Relaxed structures: P21/m HfTe3(10-1) on Fm-3m CeO2(110)

1 cell of HfTe3(10-1) on 2 of CeO2(110), with [010] along [1-10]; the film is strained by −1.7% and −2.5% in the plane and +1.1% along its normal. The learned potential PET-MAD placed the film on the substrate, for up to three pairs of terminations. DFT then relaxed up to 6 Å on each side of the interface, with the rest of the substrate held and the rest of the film rigid, and the same atoms of each slab alone.

The interface (20 Ce, 6 Hf, 40 O and 18 Te atoms), relaxed in r2SCAN+rVV10:
84
Lattice="3.8341 0 0 0 10.8444 0 0 0 48" pbc="T T F"
O 0 1.415 7.182
O 3.826 3.987 7.186
O 0 6.837 7.182
O 3.826 9.41 7.186
Ce 1.918 2.706 7.31
Ce 1.918 8.128 7.31
Ce 0.001 5.419 8.945
Ce 0.001 10.841 8.945
O 1.92 1.36 9.057
O 1.917 4.057 9.057
O 1.92 6.782 9.057
O 1.917 9.479 9.057
O 0.001 1.354 10.973
Ce 1.918 2.711 11.017
O 3.833 4.06 10.972
O 0.001 6.776 10.973
Ce 1.918 8.133 11.017
O 3.833 9.482 10.972
Ce 0 0 12.881
O 1.917 1.355 12.881
O 1.917 4.067 12.881
Ce 0 5.422 12.881
O 1.917 6.778 12.881
O 1.917 9.489 12.881
O 0 1.355 14.798
Ce 1.917 2.711 14.798
O 0 4.067 14.798
O 0 6.778 14.798
Ce 1.917 8.133 14.798
O 0 9.489 14.798
Ce 0 0 16.715
O 1.917 1.355 16.715
O 1.917 4.067 16.715
Ce 0 5.422 16.715
O 1.917 6.778 16.715
O 1.917 9.489 16.715
O 0 1.355 18.632
Ce 1.917 2.711 18.632
O 0 4.067 18.632
O 0 6.778 18.632
Ce 1.917 8.133 18.632
O 0 9.489 18.632
Ce 0 0.001 20.544
O 1.917 4.062 20.541
Ce 0 5.417 20.509
O 1.917 6.778 20.525
O 1.917 9.506 20.546
O 1.917 1.36 20.583
O 0 4.051 22.43
O 0 6.753 22.42
Ce 1.917 2.742 22.535
Ce 1.917 8.113 22.496
O 3.833 9.47 22.468
O 3.833 1.305 22.572
O 1.917 4.145 24.233
Ce 3.834 5.446 24.227
O 1.917 6.763 24.253
O 1.916 9.618 24.305
Ce 3.833 10.751 24.299
O 1.916 1.398 24.589
Te 1.908 1.575 26.769
Te 1.905 5.368 27.16
Te 3.821 8.49 27.197
Hf 3.822 3.424 28.087
Hf 1.903 7.54 29.24
Te 3.821 9.661 29.725
Te 1.904 2.14 29.765
Te 3.821 5.565 30.199
Te 1.903 7.689 32.393
Te 3.823 0.016 32.675
Te 1.902 3.566 32.67
Hf 3.821 5.683 33.287
Hf 1.902 9.892 34.66
Te 3.818 1.161 35.281
Te 1.904 4.721 35.265
Te 3.819 7.888 35.556
Te 1.905 9.999 37.705
Te 3.829 2.457 38.078
Te 1.905 5.877 38.156
Hf 3.822 8.024 38.675
Hf 1.908 1.168 39.855
Te 1.906 7.106 40.666
Te 3.825 3.112 40.892
Te 3.826 10.136 40.927

The strained slab of P21/m HfTe3(10-1) alone (6 Hf and 18 Te atoms), relaxed in r2SCAN+rVV10:
24
Lattice="3.8341 0 0 0 10.8444 0 0 0 28" pbc="T T F"
Te 1.901 5.348 6.946
Te 1.9 1.517 7.055
Te 3.817 8.378 7.258
Hf 3.818 3.52 8.048
Hf 1.9 7.451 9.253
Te 1.901 2.152 9.77
Te 3.817 9.583 9.759
Te 3.817 5.501 10.226
Te 1.9 7.651 12.416
Te 1.899 3.528 12.692
Te 3.82 10.822 12.697
Hf 3.818 5.645 13.309
Hf 1.899 9.854 14.682
Te 3.815 1.123 15.303
Te 1.901 4.683 15.287
Te 3.816 7.85 15.578
Te 1.902 9.961 17.727
Te 3.825 2.419 18.101
Te 1.902 5.839 18.178
Hf 3.819 7.986 18.697
Hf 1.905 1.13 19.877
Te 1.902 7.068 20.689
Te 3.822 3.074 20.914
Te 3.822 10.098 20.949

The interface (20 Ce, 6 Hf, 40 O and 18 Te atoms), relaxed in r2SCAN+rVV10:
84
Lattice="3.8341 0 0 0 10.8444 0 0 0 51.2" pbc="T T F"
O 0 1.415 6.71
O 3.826 3.987 6.714
O 0 6.837 6.71
O 3.826 9.41 6.714
Ce 1.918 2.706 6.838
Ce 1.918 8.128 6.838
Ce 0.001 5.419 8.474
Ce 0.001 10.841 8.474
O 1.92 1.36 8.585
O 1.917 4.057 8.585
O 1.92 6.782 8.585
O 1.917 9.479 8.585
O 0.001 1.354 10.501
Ce 1.918 2.711 10.545
O 3.833 4.06 10.5
O 0.001 6.776 10.501
Ce 1.918 8.133 10.545
O 3.833 9.482 10.5
Ce 0 0 12.409
O 1.917 1.355 12.409
O 1.917 4.067 12.409
Ce 0 5.422 12.409
O 1.917 6.778 12.409
O 1.917 9.489 12.409
O 0 1.355 14.326
Ce 1.917 2.711 14.326
O 0 4.067 14.326
O 0 6.778 14.326
Ce 1.917 8.133 14.326
O 0 9.489 14.326
Ce 0 0 16.243
O 1.917 1.355 16.243
O 1.917 4.067 16.243
Ce 0 5.422 16.243
O 1.917 6.778 16.243
O 1.917 9.489 16.243
O 0 1.355 18.16
Ce 1.917 2.711 18.16
O 0 4.067 18.16
O 0 6.778 18.16
Ce 1.917 8.133 18.16
O 0 9.489 18.16
Ce 3.833 0.003 20.041
O 1.917 1.36 20.072
O 1.919 4.077 20.08
Ce 0.005 5.425 20.053
O 1.925 6.781 20.085
O 1.915 9.492 20.068
O 0 1.363 21.981
O 0.002 4.08 22.001
O 0.02 6.767 22.021
O 3.828 9.498 21.971
Ce 1.919 2.721 22.075
Ce 1.923 8.15 22.066
Ce 3.827 0.03 23.741
Ce 0.006 5.418 23.775
O 1.894 9.599 23.791
O 1.919 1.321 23.868
O 1.921 4.171 23.87
O 1.97 6.755 23.95
Te 3.574 8.34 26.119
Hf 1.719 7.781 28.279
Te 3.691 9.997 28.373
Te 3.666 5.718 28.848
Te 1.776 8.044 31.199
Te 3.701 0.346 31.421
Te 1.781 3.982 31.358
Hf 3.697 6.041 32.039
Hf 1.78 10.16 33.376
Te 3.695 1.428 33.997
Te 1.781 4.988 33.981
Te 3.696 8.156 34.272
Te 1.781 10.317 36.561
Te 3.7 2.643 36.843
Te 1.779 6.194 36.838
Hf 3.698 8.311 37.455
Hf 1.781 1.615 38.789
Te 3.698 3.68 39.46
Te 1.781 7.326 39.463
Te 3.698 10.427 39.61
Te 1.785 1.849 41.871
Te 1.788 8.448 42.365
Hf 3.702 10.64 42.555
Te 1.781 10.12 44.696

The strained slab of P21/m HfTe3(10-1) alone (6 Hf and 18 Te atoms), relaxed in r2SCAN+rVV10:
24
Lattice="3.8341 0 0 0 10.8444 0 0 0 32" pbc="T T F"
Te 0 8.547 6.68
Hf 1.916 7.979 8.842
Te 3.833 10.197 8.914
Te 3.833 5.938 9.473
Te 1.914 8.238 11.777
Te 1.914 4.167 11.95
Te 3.829 0.524 12.013
Hf 3.831 6.23 12.623
Hf 1.913 10.345 13.963
Te 3.828 1.613 14.584
Te 1.914 5.173 14.568
Te 3.829 8.341 14.859
Te 1.913 10.502 17.148
Te 3.833 2.828 17.43
Te 1.912 6.379 17.425
Hf 3.831 8.496 18.042
Hf 1.914 1.8 19.376
Te 3.83 3.865 20.047
Te 1.913 7.511 20.05
Te 3.831 10.612 20.197
Te 1.918 2.033 22.459
Te 1.921 8.633 22.952
Hf 0.001 10.825 23.142
Te 1.914 10.305 25.284
